Relaxed structures from a DFT study of the intrinsic stacking fault on (111) in a random fcc Al0.917Li0.083 alloy

They can include metastable forms and reference structures, such as a clean host or a free molecule. Learned potentials proposed many of the starting structures, and made any amorphous part.

The alloy (Al66Li6), relaxed in r2SCAN:
72
Lattice="8.4809 -4.8964 0 0 9.7929 0 -1.4135 0.8161 13.8904" pbc="T T T"
Li 7.072 4.08 1.134
Al 1.408 -0.803 1.163
Al 4.229 -0.817 1.165
Al 7.06 -0.823 1.16
Al 0.005 1.635 1.172
Al 2.828 1.641 1.16
Al 5.647 1.629 1.177
Al 1.403 4.085 1.168
Al 4.225 4.095 1.158
Al -0.019 6.526 1.156
Al 2.804 6.535 1.166
Al 5.637 6.53 1.164
Al 7.061 -2.474 3.481
Al 2.833 0.001 3.48
Al 5.655 -0.011 3.484
Al 1.423 2.446 3.489
Al 4.253 2.465 3.488
Al 7.08 2.455 3.481
Al -0.001 4.891 3.476
Al 2.829 4.893 3.483
Li 5.653 4.89 3.474
Al 1.411 7.341 3.492
Al 4.245 7.336 3.475
Al 0.001 9.776 3.477
Al 2.836 -1.633 5.788
Al 5.666 -1.636 5.796
Al 1.421 0.814 5.784
Al 4.243 0.825 5.786
Al 7.072 0.816 5.789
Al 0.012 3.257 5.784
Li 2.833 3.269 5.794
Al 5.66 3.272 5.797
Al 1.421 5.7 5.791
Al 4.25 5.706 5.781
Al 7.071 5.698 5.79
Al 0 8.155 5.805
Al 4.247 -0.809 8.099
Al 7.08 -0.813 8.108
Al -0.006 1.619 8.099
Al 2.823 1.638 8.093
Al 5.664 1.643 8.1
Al 1.414 4.075 8.097
Al 4.239 4.078 8.094
Li 7.07 4.074 8.097
Al 0.01 6.522 8.105
Al 2.836 6.526 8.098
Al 5.662 6.523 8.104
Al 1.411 8.976 8.099
Al 4.247 -2.443 10.415
Al 7.071 -2.441 10.415
Al 2.818 0.003 10.406
Al 5.657 0.004 10.409
Al 4.237 2.45 10.409
Al 1.404 2.459 10.411
Al 7.077 2.452 10.406
Li 0.011 4.907 10.419
Al 2.826 4.897 10.41
Al 5.66 4.889 10.385
Al 1.41 7.348 10.42
Al -0.008 9.784 10.411
Al 7.073 -4.071 12.726
Al 5.648 -1.632 12.731
Al 1.403 0.82 12.714
Al 4.219 0.806 12.721
Al 7.051 0.824 12.71
Al -0.002 3.283 12.72
Al 2.824 3.27 12.736
Al 5.643 3.254 12.726
Al 1.421 5.727 12.726
Al 4.254 5.709 12.717
Li -0.014 8.164 12.735
Al 2.82 8.158 12.733

The alloy (Al66Li6), relaxed in r2SCAN:
72
Lattice="8.4809 -4.8964 0 0 9.7929 0 0 -1.6321 13.8971" pbc="T T T"
Al 7.083 -4.091 1.146
Al 2.845 -1.638 1.15
Al 5.66 -1.633 1.149
Al 1.413 0.812 1.141
Al 4.238 0.809 1.143
Al 7.065 0.809 1.135
Al 5.645 3.247 1.143
Al 0.002 3.259 1.139
Al 2.829 3.259 1.143
Al 4.251 5.701 1.136
Al 1.423 5.715 1.151
Li 0.006 8.16 1.156
Al 4.251 -2.452 3.474
Al 7.071 -2.461 3.479
Al 0.018 -0.006 3.485
Al 2.851 0.006 3.476
Al 5.669 -0.005 3.491
Al 8.478 0.001 3.46
Al 1.418 2.449 3.47
Li 7.061 2.444 3.471
Al 4.241 2.458 3.48
Al 2.82 4.904 3.481
Al 5.66 4.889 3.464
Al 1.428 7.351 3.482
Al 7.07 -4.086 5.789
Al 2.829 -1.627 5.789
Al 5.651 -1.628 5.791
Al 8.479 -1.631 5.792
Al 1.428 0.81 5.791
Li 4.243 0.828 5.79
Al 7.062 0.82 5.791
Al 2.828 3.257 5.797
Al 5.653 3.263 5.783
Al 8.468 3.252 5.795
Al 1.397 5.712 5.799
Al 4.239 5.718 5.787
Al 5.656 -3.254 8.1
Al 1.4 -0.833 8.101
Al 4.237 -0.804 8.093
Al 7.07 -0.801 8.105
Al 0.006 1.632 8.109
Al 2.824 1.63 8.106
Al 5.643 1.637 8.095
Li 8.473 1.628 8.102
Al 1.409 4.079 8.108
Al 4.231 4.086 8.103
Al 7.069 4.075 8.099
Al 2.815 6.529 8.098
Al 8.478 -4.894 10.419
Al 4.232 -2.438 10.407
Al 7.075 -2.439 10.416
Al 2.815 0.006 10.416
Al 5.654 0.004 10.414
Al 4.228 2.448 10.41
Al 7.064 2.444 10.394
Li 1.415 2.455 10.409
Al 0.005 4.903 10.408
Al 2.816 4.9 10.419
Al 5.649 4.903 10.414
Al 1.4 7.339 10.413
Al 7.069 -4.077 12.723
Al 2.815 -1.647 12.727
Al 5.65 -1.629 12.727
Al 1.41 0.822 12.716
Al 4.239 0.811 12.724
Al 7.073 0.831 12.722
Al 0.013 3.286 12.72
Al 2.821 3.268 12.716
Al 5.656 3.26 12.721
Al 8.472 3.256 12.723
Li 1.415 5.71 12.731
Al 4.236 5.717 12.722

The alloy (Al66Li6), relaxed in r2SCAN:
72
Lattice="8.4809 -4.8964 0 0 9.7929 0 1.4135 0.8161 13.9033" pbc="T T T"
Al 5.656 -1.636 1.133
Al 8.479 -1.632 1.135
Al 1.403 0.8 1.134
Al 4.243 0.821 1.135
Al 7.089 0.839 1.138
Al 2.83 3.263 1.137
Al 5.664 3.27 1.137
Al 1.42 5.717 1.139
Al 4.239 5.707 1.141
Al 7.061 5.702 1.139
Al 2.828 8.155 1.135
Li 8.487 3.266 1.153
Al 7.067 -0.816 3.45
Al 5.64 1.628 3.444
Al 8.477 -3.264 3.453
Al 4.238 -0.826 3.455
Al 2.813 1.624 3.459
Al 8.491 1.635 3.463
Al 1.41 4.088 3.459
Al 4.23 4.066 3.452
Li 7.076 4.077 3.471
Al 2.845 6.519 3.467
Al 5.666 6.519 3.462
Al 1.434 8.968 3.452
Al 5.661 -1.636 5.786
Al 8.488 -1.619 5.793
Al 1.432 0.826 5.786
Al 4.251 0.803 5.785
Al 7.052 0.822 5.774
Al 2.824 3.271 5.79
Li 5.641 3.268 5.786
Al 8.491 3.274 5.798
Al 1.408 5.717 5.791
Al 4.241 5.696 5.785
Al 7.085 5.719 5.789
Al 2.831 8.15 5.799
Al 8.489 -3.274 8.099
Al 4.237 -0.821 8.107
Al 7.07 -0.811 8.106
Al 2.828 1.622 8.109
Al 5.652 1.636 8.091
Al 8.484 1.646 8.101
Al 1.416 4.084 8.117
Al 4.239 4.08 8.108
Al 7.065 4.077 8.094
Al 2.83 6.522 8.116
Al 5.653 6.523 8.098
Li 1.413 8.977 8.094
Al 7.061 -2.443 10.411
Al 2.819 -0.008 10.418
Al 5.652 0.006 10.414
Al 8.491 -0.003 10.417
Al 1.412 2.449 10.423
Al 4.238 2.452 10.418
Al 7.072 2.454 10.42
Li 2.828 4.9 10.424
Al 5.641 4.899 10.41
Al 8.48 4.89 10.394
Al 1.416 7.349 10.413
Al 4.23 7.347 10.42
Al 5.637 -1.625 12.727
Al 8.474 -1.633 12.729
Al 1.401 0.811 12.728
Al 4.226 0.808 12.725
Al 7.069 0.816 12.734
Al 2.822 3.272 12.725
Al 5.656 3.27 12.733
Al 8.481 3.276 12.727
Al 1.415 5.727 12.724
Al 4.229 5.723 12.725
Al 7.057 5.713 12.713
Li 2.822 8.16 12.719

The alloy (Al66Li6), relaxed in r2SCAN:
72
Lattice="8.4809 -4.8964 0 0 9.7929 0 -1.4135 0.8161 13.8901" pbc="T T T"
Al 5.649 -1.637 1.145
Al 1.402 0.8 1.143
Al 4.24 0.816 1.142
Al 7.081 0.837 1.144
Al -0.001 3.267 1.15
Al 2.828 3.267 1.143
Al 5.668 3.27 1.143
Al 1.414 5.721 1.15
Al 4.24 5.706 1.146
Al 7.063 5.699 1.148
Li 0.001 8.166 1.146
Al 2.82 8.155 1.147
Al 4.238 -0.816 3.452
Al 7.067 -0.821 3.454
Al -0.004 1.612 3.454
Al 2.83 1.634 3.459
Al 5.66 1.635 3.46
Al 1.423 4.079 3.458
Al 4.251 4.07 3.464
Li 7.064 4.068 3.471
Al 0.007 6.528 3.454
Al 2.835 6.527 3.461
Al 5.661 6.521 3.456
Al 1.413 8.969 3.458
Al 7.072 -2.45 5.775
Al 4.243 -2.431 5.771
Al 2.828 0.011 5.763
Al 5.662 -0.007 5.775
Al 1.422 2.444 5.777
Li 4.254 2.45 5.779
Al 7.069 2.419 5.775
Al 0.012 4.884 5.758
Al 2.827 4.902 5.773
Al 5.643 4.901 5.763
Al 1.413 7.345 5.788
Al -0.001 9.79 5.766
Al 1.41 -0.804 8.092
Al 4.242 -0.805 8.101
Al 7.067 -0.835 8.107
Al 0.006 1.614 8.1
Al 2.842 1.635 8.104
Al 5.671 1.63 8.1
Al 1.417 4.072 8.106
Al 4.243 4.093 8.091
Li 7.056 4.079 8.068
Al -0.003 6.517 8.101
Al 2.815 6.547 8.108
Al 5.644 6.532 8.097
Al 4.232 -2.437 10.414
Al 7.067 -2.446 10.418
Al 2.827 0.008 10.416
Al 5.667 -0.004 10.413
Al 1.42 2.455 10.415
Al 4.252 2.458 10.423
Al 7.069 2.46 10.403
Li -0.002 4.898 10.417
Al 2.813 4.895 10.412
Al 5.657 4.897 10.393
Al 1.393 7.351 10.419
Al -0.009 9.792 10.411
Al 5.652 -1.637 12.729
Al 1.4 0.807 12.723
Al 4.245 0.815 12.722
Al 7.07 0.826 12.716
Al -0.001 3.266 12.718
Al 2.831 3.271 12.723
Al 5.657 3.276 12.725
Al 1.397 5.722 12.717
Al 4.229 5.717 12.711
Al 7.056 5.709 12.721
Li -0.006 8.159 12.725
Al 2.807 8.166 12.723

The alloy (Al66Li6), relaxed in r2SCAN:
72
Lattice="8.4809 -4.8964 0 0 9.7929 0 0 -1.6321 13.9003" pbc="T T T"
Al 7.068 -4.088 1.142
Al 2.824 -1.64 1.139
Al 5.651 -1.639 1.145
Al 1.407 0.805 1.147
Al 4.244 0.819 1.139
Al 7.08 0.841 1.143
Al 0.003 3.266 1.143
Al 2.832 3.27 1.143
Al 5.663 3.272 1.134
Al 1.414 5.725 1.146
Al 4.238 5.707 1.141
Li 0.006 8.165 1.143
Al 5.67 -3.278 3.459
Al 1.418 -0.824 3.453
Al 4.241 -0.825 3.451
Al 7.069 -0.812 3.453
Al 0.004 1.619 3.455
Al 2.836 1.634 3.462
Al 5.663 1.638 3.458
Al 1.422 4.089 3.456
Al 4.259 4.068 3.465
Li 7.072 4.074 3.451
Al 0.01 6.535 3.452
Al 2.841 6.519 3.467
Al 4.25 -2.457 5.768
Al 7.074 -2.447 5.765
Al 0.003 -0.005 5.768
Al 2.827 -0.003 5.766
Al 5.641 0.004 5.764
Li 4.244 2.44 5.773
Al 1.42 2.456 5.759
Al 7.075 2.452 5.766
Al 0.004 4.905 5.767
Al 2.835 4.88 5.775
Al 5.671 4.88 5.763
Al 1.412 7.343 5.78
Al 7.079 -4.07 8.086
Al 2.823 -1.655 8.09
Al 5.647 -1.631 8.08
Al 8.472 -1.613 8.088
Al 1.393 0.816 8.075
Al 4.219 0.799 8.079
Al 7.053 0.828 8.08
Al 2.82 3.262 8.083
Al 5.654 3.254 8.079
Al 1.417 5.713 8.084
Al 4.258 5.703 8.079
Li 0.003 8.151 8.103
Al 4.24 -2.447 10.417
Al 7.064 -2.436 10.415
Al 0.003 -0.002 10.418
Al 2.81 0.003 10.404
Al 5.634 0.008 10.414
Al 8.46 0.001 10.417
Li 1.41 2.458 10.408
Al 4.23 2.455 10.411
Al 7.053 2.453 10.395
Al 2.829 4.89 10.413
Al 5.665 4.907 10.399
Al 1.409 7.335 10.418
Al 7.069 -4.084 12.728
Al 2.81 -1.639 12.733
Al 5.653 -1.632 12.734
Al 1.416 0.823 12.722
Al 4.235 0.827 12.722
Al 7.064 0.824 12.728
Al 0.003 3.276 12.73
Al 2.814 3.274 12.723
Al 5.648 3.274 12.717
Al 8.48 3.265 12.74
Li 1.406 5.708 12.71
Al 4.235 5.715 12.729

The alloy (Al66Li6), relaxed in r2SCAN:
72
Lattice="8.4809 -4.8964 0 0 9.7929 0 1.4135 0.8161 13.8914" pbc="T T T"
Al 5.653 -1.625 1.143
Al 1.399 0.798 1.143
Al 4.24 0.817 1.147
Al 7.078 0.847 1.146
Al 2.821 3.271 1.148
Al 5.654 3.273 1.148
Li 8.479 3.272 1.137
Al 1.412 5.727 1.141
Al 4.233 5.717 1.148
Al 7.066 5.714 1.145
Al 8.483 -1.626 1.153
Al 2.816 8.157 1.151
Al 8.481 -3.282 3.456
Al 4.235 -0.818 3.458
Al 7.067 -0.814 3.452
Al 2.832 1.633 3.458
Al 5.663 1.643 3.463
Al 8.488 1.641 3.455
Al 1.417 4.084 3.453
Al 4.252 4.076 3.465
Li 7.069 4.075 3.469
Al 2.83 6.526 3.473
Al 5.666 6.521 3.454
Al 1.413 8.966 3.461
Al 7.078 -2.447 5.766
Al 2.826 0.002 5.764
Al 5.649 0.007 5.772
Al 8.485 0.006 5.763
Al 1.419 2.446 5.766
Li 4.244 2.453 5.76
Al 7.071 2.452 5.769
Al 2.836 4.888 5.774
Al 5.665 4.886 5.764
Al 8.481 4.883 5.772
Al 1.408 7.342 5.794
Al 4.247 7.343 5.774
Al 5.655 -1.635 8.082
Al 8.488 -1.635 8.083
Al 1.406 0.805 8.083
Al 4.238 0.822 8.071
Al 7.08 0.82 8.077
Al 2.821 3.259 8.071
Al 5.653 3.26 8.067
Li 8.482 3.258 8.094
Al 1.413 5.708 8.096
Al 4.239 5.707 8.083
Al 7.064 5.705 8.077
Al 2.814 8.162 8.076
Al 8.462 -3.26 10.396
Al 4.249 -0.81 10.39
Al 7.078 -0.832 10.398
Al 2.837 1.633 10.398
Al 5.67 1.624 10.387
Al 8.495 1.634 10.4
Li 1.421 4.068 10.389
Al 4.236 4.061 10.39
Al 7.058 4.077 10.383
Al 2.821 6.533 10.399
Al 5.638 6.524 10.397
Al 1.413 8.989 10.388
Al 5.647 -1.614 12.72
Al 8.48 -1.634 12.726
Al 1.394 0.823 12.714
Al 4.248 0.809 12.723
Al 7.081 0.823 12.717
Al 2.83 3.254 12.725
Al 5.661 3.265 12.717
Al 8.467 3.282 12.732
Al 1.421 5.715 12.719
Al 4.223 5.707 12.717
Al 7.038 5.723 12.715
Li 2.821 8.17 12.709
